Relaxed crystal structures

TaNbGe2As6 (R-3m), relaxed in r2SCAN+rVV10:
{"group": "R-3m", "cell": {"a": 3.662, "c": 56.881}, "sites": [["Ta", "3a", 0, 0, 0], ["Nb", "3b", 0, 0, 0.5], ["Ge", "6c", 0, 0, 0.2643], ["As", "6c", 0, 0, 0.1394], ["As", "6c", 0, 0, 0.3067], ["As", "6c", 0, 0, 0.4226]]}

TaNbGe2As6 (Cm), relaxed in r2SCAN+rVV10:
{"group": "Cm", "cell": {"a": 9.468, "b": 3.518, "c": 12.516, "beta": 102.64}, "sites": [["Ta", "2a", 0.9307, 0, 0.1038], ["Nb", "2a", 0.0215, 0, 0.8874], ["As", "2a", 0.6305, 0, 0.0534], ["As", "2a", 0.3219, 0, 0.9386], ["As", "2a", 0.1432, 0, 0.2836], ["As", "2a", 0.8099, 0, 0.706], ["As", "2a", 0.3832, 0, 0.2508], ["As", "2a", 0.5696, 0, 0.7391], ["Ge", "2a", 0.6014, 0, 0.4147], ["Ge", "2a", 0.3521, 0, 0.5748]]}

TaNbGa2As6 (Cm), no spin, relaxed in r2SCAN+rVV10:
{"group": "Cm", "cell": {"a": 9.565, "b": 3.568, "c": 12.252, "beta": 90.05}, "sites": [["Ta", "2a", 0.9307, 0, 0.1038], ["Nb", "2a", 0.0833, 0, 0.8891], ["As", "2a", 0.6442, 0, 0.0533], ["As", "2a", 0.3695, 0, 0.9406], ["As", "2a", 0.0932, 0, 0.2803], ["As", "2a", 0.9219, 0, 0.711], ["As", "2a", 0.3373, 0, 0.2482], ["As", "2a", 0.6777, 0, 0.7436], ["Ga", "2a", 0.5111, 0, 0.3981], ["Ga", "2a", 0.5045, 0, 0.5933]]}

TaNbGe2As6 (C2/m), relaxed in r2SCAN+rVV10:
{"group": "C2/m", "cell": {"a": 116.75, "b": 3.553, "c": 7.752, "beta": 90.2}, "sites": [["Nb", "4i", 0.1173, 0, 0.0319], ["Nb", "4i", 0.1403, 0, 0.8399], ["As", "4i", 0.6353, 0, 0.1004], ["As", "4i", 0.6233, 0, 0.782], ["As", "4i", 0.1209, 0, 0.3713], ["As", "4i", 0.1398, 0, 0.4931], ["Nb", "4i", 0.6532, 0, 0.3395], ["Nb", "4i", 0.6749, 0, 0.1386], ["As", "4i", 0.1705, 0, 0.4022], ["As", "4i", 0.1576, 0, 0.0761], ["As", "4i", 0.6543, 0, 0.6855], ["As", "4i", 0.6739, 0, 0.7945], ["Ta", "4i", 0.1876, 0, 0.6421], ["Ta", "4i", 0.2093, 0, 0.443], ["As", "4i", 0.7049, 0, 0.7056], ["As", "4i", 0.6921, 0, 0.3795], ["As", "4i", 0.1888, 0, -0.0144], ["As", "4i", 0.2082, 0, 0.0989], ["Ta", "4i", 0.722, 0, 0.9469], ["Ta", "4i", 0.7437, 0, 0.748], ["As", "4i", 0.2393, 0, 0.0106], ["As", "4i", 0.2264, 0, 0.6843], ["As", "4i", 0.7232, 0, 0.2907], ["As", "4i", 0.7425, 0, 0.4041], ["As", "4i", 0.6035, 0, 0.1818], ["As", "4i", 0.0988, 0, 0.7719], ["Ge", "4i", 0.6098, 0, 0.5135], ["Ge", "4i", 0.585, 0, 0.8195], ["Ge", "4i", 0.5834, 0, 0.1285], ["Ge", "4i", 0.0573, 0, 0.8263], ["Ge", "4i", 0.0571, 0, 0.144], ["Ge", "4i", 0.5284, 0, 0.8339], ["Ge", "4i", 0.5284, 0, 0.1466], ["Ge", "4i", 0, 0, 0.1571], ["As", "4i", 0.5665, 0, 0.6663], ["As", "4i", 0.0383, 0, 0.6879], ["As", "4i", 0.5096, 0, 0.6928], ["As", "4i", 0.0755, 0, 0.2971], ["As", "4i", 0.5471, 0, 0.2882], ["As", "4i", 0.0189, 0, 0.2974]]}

TaNbGe2As6 (C2/m), relaxed in r2SCAN+rVV10:
{"group": "C2/m", "cell": {"a": 13.649, "b": 3.53, "c": 63.191, "beta": 90.39}, "sites": [["Ta", "4i", 0.8737, 0, 0.0451], ["Ta", "4i", 0.6683, 0, 0.0278], ["As", "4i", 0.2309, 0, 0.0579], ["As", "4i", 0.3111, 0, 0.015], ["As", "4i", 0.5165, 0, 0.0545], ["As", "4i", 0.0254, 0, 0.0185], ["Ta", "4i", 0.4157, 0, 0.1179], ["Ta", "4i", 0.2102, 0, 0.1007], ["As", "4i", 0.7728, 0, 0.1307], ["As", "4i", 0.8531, 0, 0.0879], ["As", "4i", 0.0584, 0, 0.1274], ["As", "4i", 0.5674, 0, 0.0914], ["Nb", "4i", 0.9582, 0, 0.191], ["Nb", "4i", 0.7522, 0, 0.1736], ["As", "4i", 0.3144, 0, 0.2035], ["As", "4i", 0.3954, 0, 0.1608], ["As", "4i", 0.6002, 0, 0.2006], ["As", "4i", 0.1095, 0, 0.1644], ["Nb", "4i", 0.5033, 0, 0.2646], ["Nb", "4i", 0.2953, 0, 0.2461], ["As", "4i", 0.8576, 0, 0.2745], ["As", "4i", 0.9401, 0, 0.2341], ["As", "4i", 0.146, 0, 0.2755], ["As", "4i", 0.6524, 0, 0.2379], ["As", "4i", 0.4812, 0, 0.3068], ["Ge", "4i", 0.8612, 0, 0.315], ["As", "4i", 0.203, 0, 0.315], ["Ge", "4i", 0.6102, 0, 0.3334], ["As", "4i", 0.8948, 0, 0.3558], ["Ge", "4i", 0.285, 0, 0.3679], ["As", "4i", 0.6242, 0, 0.3775], ["Ge", "4i", 1.0082, 0, 0.3877], ["As", "4i", 0.3215, 0, 0.4068], ["Ge", "4i", 0.7053, 0, 0.4154], ["As", "4i", 0.0404, 0, 0.4308], ["Ge", "4i", 0.4245, 0, 0.4406], ["As", "4i", 0.7488, 0, 0.4567], ["Ge", "4i", 0.1335, 0, 0.4662], ["As", "4i", 0.4559, 0, 0.4825], ["Ge", "4i", 0.8392, 0, 0.4925]]}

GeAs (I4mm), no spin, relaxed in r2SCAN+rVV10:
{"group": "I4mm", "cell": {"a": 3.685, "c": 5.926}, "sites": [["Ge", "2a", 0, 0, 0], ["As", "2a", 0, 0, 0.4192]]}

TaNbGe2As6 (C2/m), relaxed in r2SCAN+rVV10:
{"group": "C2/m", "cell": {"a": 13.701, "b": 3.541, "c": 67.013, "beta": 92.2}, "sites": [["Ta", "4i", 0.8802, 0, 0.0425], ["Ta", "4i", 0.6724, 0, 0.0262], ["As", "4i", 0.2396, 0, 0.0545], ["As", "4i", 0.313, 0, 0.0142], ["As", "4i", 0.5243, 0, 0.0513], ["As", "4i", 0.0283, 0, 0.0174], ["Ta", "4i", 0.433, 0, 0.1111], ["Ta", "4i", 0.225, 0, 0.0949], ["As", "4i", 0.7923, 0, 0.1232], ["As", "4i", 0.8657, 0, 0.0829], ["As", "4i", 0.0768, 0, 0.12], ["As", "4i", 0.5809, 0, 0.0861], ["Nb", "4i", -0.0138, 0, 0.1799], ["Nb", "4i", 0.7777, 0, 0.1637], ["As", "4i", 0.3447, 0, 0.1919], ["As", "4i", 0.4187, 0, 0.1516], ["As", "4i", 0.6294, 0, 0.1887], ["As", "4i", 0.1339, 0, 0.1549], ["Nb", "4i", 0.5417, 0, 0.2488], ["Nb", "4i", 0.3316, 0, 0.2324], ["As", "4i", 0.8994, 0, 0.2594], ["As", "4i", -0.0269, 0, 0.2204], ["As", "4i", 0.1836, 0, 0.2584], ["As", "4i", 0.6878, 0, 0.2239], ["As", "4i", 0.5261, 0, 0.2884], ["Ge", "4i", 0.9126, 0, 0.2981], ["As", "4i", 0.258, 0, 0.2944], ["Ge", "4i", 0.6679, 0, 0.3094], ["Ge", "4i", 0.6217, 0, 0.3442], ["As", "4i", 0.0009, 0, 0.3458], ["As", "4i", 0.762, 0, 0.369], ["Ge", "4i", 0.0185, 0, 0.3822], ["Ge", "4i", 0.1926, 0, 0.3883], ["As", "4i", 0.4492, 0, 0.4013], ["As", "4i", 0.209, 0, 0.4246], ["Ge", "4i", 0.5889, 0, 0.4262], ["Ge", "4i", 0.5192, 0, 0.4591], ["As", "4i", 0.8989, 0, 0.4603], ["As", "4i", 0.6572, 0, 0.4844], ["Ge", "4i", 0.9133, 0, 0.4966]]}

TaNbGe2As6 (C2/m), relaxed in r2SCAN+rVV10:
{"group": "C2/m", "cell": {"a": 13.83, "b": 3.538, "c": 65.806, "beta": 91.37}, "sites": [["Ta", "4i", 0.8773, 0, 0.0431], ["Ta", "4i", 0.6708, 0, 0.0267], ["As", "4i", 0.2364, 0, 0.0554], ["As", "4i", 0.3116, 0, 0.0144], ["As", "4i", 0.5208, 0, 0.0521], ["As", "4i", 0.0272, 0, 0.0177], ["Ta", "4i", 0.4254, 0, 0.1129], ["Ta", "4i", 0.2187, 0, 0.0965], ["As", "4i", 0.7845, 0, 0.1252], ["As", "4i", 0.8597, 0, 0.0842], ["As", "4i", 0.0686, 0, 0.1219], ["As", "4i", 0.5753, 0, 0.0876], ["Nb", "4i", 0.9739, 0, 0.1828], ["Nb", "4i", 0.7667, 0, 0.1664], ["As", "4i", 0.3323, 0, 0.195], ["As", "4i", 0.4079, 0, 0.154], ["As", "4i", 0.6165, 0, 0.1917], ["As", "4i", 0.1236, 0, 0.1574], ["Nb", "4i", 0.5245, 0, 0.2527], ["Nb", "4i", 0.3158, 0, 0.2362], ["As", "4i", 0.8823, 0, 0.2636], ["As", "4i", 0.9574, 0, 0.2239], ["As", "4i", 0.1657, 0, 0.2623], ["As", "4i", 0.6727, 0, 0.2275], ["As", "4i", 0.5067, 0, 0.293], ["Ge", "4i", 0.8932, 0, 0.3031], ["As", "4i", 0.2379, 0, 0.2988], ["Ge", "4i", 0.6474, 0, 0.314], ["Ge", "4i", 0.6003, 0, 0.3494], ["As", "4i", 0.9815, 0, 0.3518], ["As", "4i", 0.7378, 0, 0.3743], ["Ge", "4i", 0.0016, 0, 0.3887], ["Ge", "4i", 0.1723, 0, 0.3948], ["As", "4i", 0.409, 0, 0.4027], ["As", "4i", 0.2295, 0, 0.4303], ["Ge", "4i", 0.6371, 0, 0.4444], ["Ge", "4i", 0.4667, 0, 0.438], ["As", "4i", 0.9006, 0, 0.4583], ["As", "4i", 0.6549, 0, 0.4814], ["Ge", "4i", 0.0365, 0, 0.4834]]}

TaNbGe2As6 (C2/m), relaxed in r2SCAN+rVV10:
{"group": "C2/m", "cell": {"a": 13.592, "b": 3.532, "c": 67.947, "beta": 91.8}, "sites": [["Ta", "4i", 0.8786, 0, 0.042], ["Ta", "4i", 0.6713, 0, 0.0259], ["As", "4i", 0.237, 0, 0.0539], ["As", "4i", 0.313, 0, 0.014], ["As", "4i", 0.5226, 0, 0.0507], ["As", "4i", 0.0274, 0, 0.0172], ["Ta", "4i", 0.4287, 0, 0.1099], ["Ta", "4i", 0.2213, 0, 0.0937], ["As", "4i", 0.7871, 0, 0.1217], ["As", "4i", 0.863, 0, 0.0819], ["As", "4i", 0.0725, 0, 0.1187], ["As", "4i", 0.5774, 0, 0.0851], ["Nb", "4i", 0.9796, 0, 0.178], ["Nb", "4i", 0.7715, 0, 0.1617], ["As", "4i", 0.3368, 0, 0.1896], ["As", "4i", 0.4134, 0, 0.1498], ["As", "4i", 0.6226, 0, 0.1866], ["As", "4i", 0.1276, 0, 0.153], ["Nb", "4i", 0.5291, 0, 0.2463], ["Nb", "4i", 0.3245, 0, 0.2294], ["As", "4i", 0.8868, 0, 0.258], ["As", "4i", 0.967, 0, 0.2182], ["As", "4i", 0.1757, 0, 0.2539], ["As", "4i", 0.6782, 0, 0.2209], ["Ge", "4i", 0.1874, 0, 0.2895], ["As", "4i", 0.5661, 0, 0.2916], ["As", "4i", 0.3263, 0, 0.314], ["Ge", "4i", 0.5755, 0, 0.3272], ["Ge", "4i", 0.7523, 0, 0.3326], ["As", "4i", 1.0061, 0, 0.3463], ["As", "4i", 0.7679, 0, 0.3685], ["Ge", "4i", 0.1473, 0, 0.3705], ["Ge", "4i", 0.0767, 0, 0.403], ["As", "4i", 0.4554, 0, 0.4043], ["As", "4i", 0.2148, 0, 0.4279], ["Ge", "4i", 0.469, 0, 0.44], ["Ge", "4i", 0.6434, 0, 0.4467], ["As", "4i", 0.8978, 0, 0.4589], ["As", "4i", 0.6571, 0, 0.4825], ["Ge", "4i", 0.0359, 0, 0.4838]]}

TaNbGe2As6 (P2/m), relaxed in r2SCAN+rVV10:
{"group": "P2/m", "cell": {"a": 9.419, "b": 3.554, "c": 48.641, "beta": 88.04}, "sites": [["Ta", "2m", 0.8505, 0, 0.0951], ["Ta", "2n", 0.3505, 0.5, 0.0951], ["Ta", "2m", 0.7071, 0, 0.0416], ["Ta", "2n", 0.2071, 0.5, 0.0416], ["As", "2m", 0.1386, 0, 0.083], ["As", "2n", 0.6386, 0.5, 0.083], ["As", "2m", 0.4188, 0, 0.0536], ["As", "2n", 0.9189, 0.5, 0.0537], ["As", "2m", 0.4304, 0, 0.1325], ["As", "2n", 0.9305, 0.5, 0.1325], ["As", "2m", 0.1272, 0, 0.004], ["As", "2n", 0.6273, 0.5, 0.004], ["Nb", "2m", 0.4108, 0, 0.2325], ["Nb", "2n", 0.9127, 0.5, 0.2328], ["Nb", "2m", 0.2663, 0, 0.1784], ["Nb", "2n", 0.7668, 0.5, 0.1784], ["As", "2m", 0.6999, 0, 0.2195], ["As", "2n", 0.1978, 0.5, 0.2197], ["As", "2m", -0.0219, 0, 0.1908], ["As", "2n", 0.4777, 0.5, 0.1905], ["As", "2m", -0.0089, 0, 0.2707], ["As", "2n", 0.5089, 0.5, 0.2663], ["As", "2m", 0.6854, 0, 0.1408], ["As", "2n", 0.1854, 0.5, 0.1407], ["As", "2m", 0.2415, 0, 0.2787], ["As", "2n", 0.7487, 0.5, 0.2779], ["Ge", "2n", 0.3399, 0.5, 0.3062], ["Ge", "2m", 0.809, 0, 0.3114], ["As", "2m", 0.3635, 0, 0.3866], ["As", "2n", 0.4909, 0.5, 0.4486], ["As", "2n", 0.0245, 0.5, 0.3468], ["As", "2m", 0.825, 0, 0.4882], ["Ge", "2m", 0.1404, 0, 0.414], ["Ge", "2n", 0.7106, 0.5, 0.4203], ["Ge", "2m", 0.964, 0, 0.3785], ["Ge", "2n", 0.8858, 0.5, 0.4564], ["As", "2n", 0.1423, 0.5, 0.4475], ["As", "2m", 0.7076, 0, 0.3868], ["Ge", "2n", 0.2824, 0.5, 0.357], ["Ge", "2m", 0.5693, 0, 0.4782]]}

TaNbGe2As6 (P-1), relaxed in r2SCAN+rVV10:
{"group": "P-1", "cell": {"a": 6.917, "b": 7.113, "c": 16.304, "alpha": 85.75, "beta": 83.96, "gamma": 76.05}, "sites": [["Ta", "2i", 0.0599, 0.152, 0.1078], ["Ta", "2i", 0.4394, 0.8483, 0.8926], ["Nb", "2i", 0.1479, 0.7323, 0.1779], ["Nb", "2i", 0.3535, 0.2635, 0.8235], ["Ge", "2i", 0.0776, 0.041, 0.4286], ["Ge", "2i", 0.1159, 0.6731, 0.6419], ["Ge", "2i", 0.4318, 0.0477, 0.4306], ["Ge", "2i", 0.4672, 0.6818, 0.6452], ["As", "2i", 0.0388, 0.5593, 0.7849], ["As", "2i", 0.1024, 0.7547, 0.3464], ["As", "2i", 0.1069, 0.13, 0.9411], ["As", "2i", 0.1404, 0.3828, 0.5666], ["As", "2i", 0.1847, 0.9837, 0.7741], ["As", "2i", 0.2468, 0.4411, 0.0716], ["As", "2i", 0.2534, 0.5574, 0.9272], ["As", "2i", 0.3131, 0.0206, 0.2258], ["As", "2i", 0.3703, 0.5985, 0.4304], ["As", "2i", 0.392, 0.8702, 0.0591], ["As", "2i", 0.4072, 0.2269, 0.6525], ["As", "2i", 0.4622, 0.4396, 0.2137]]}
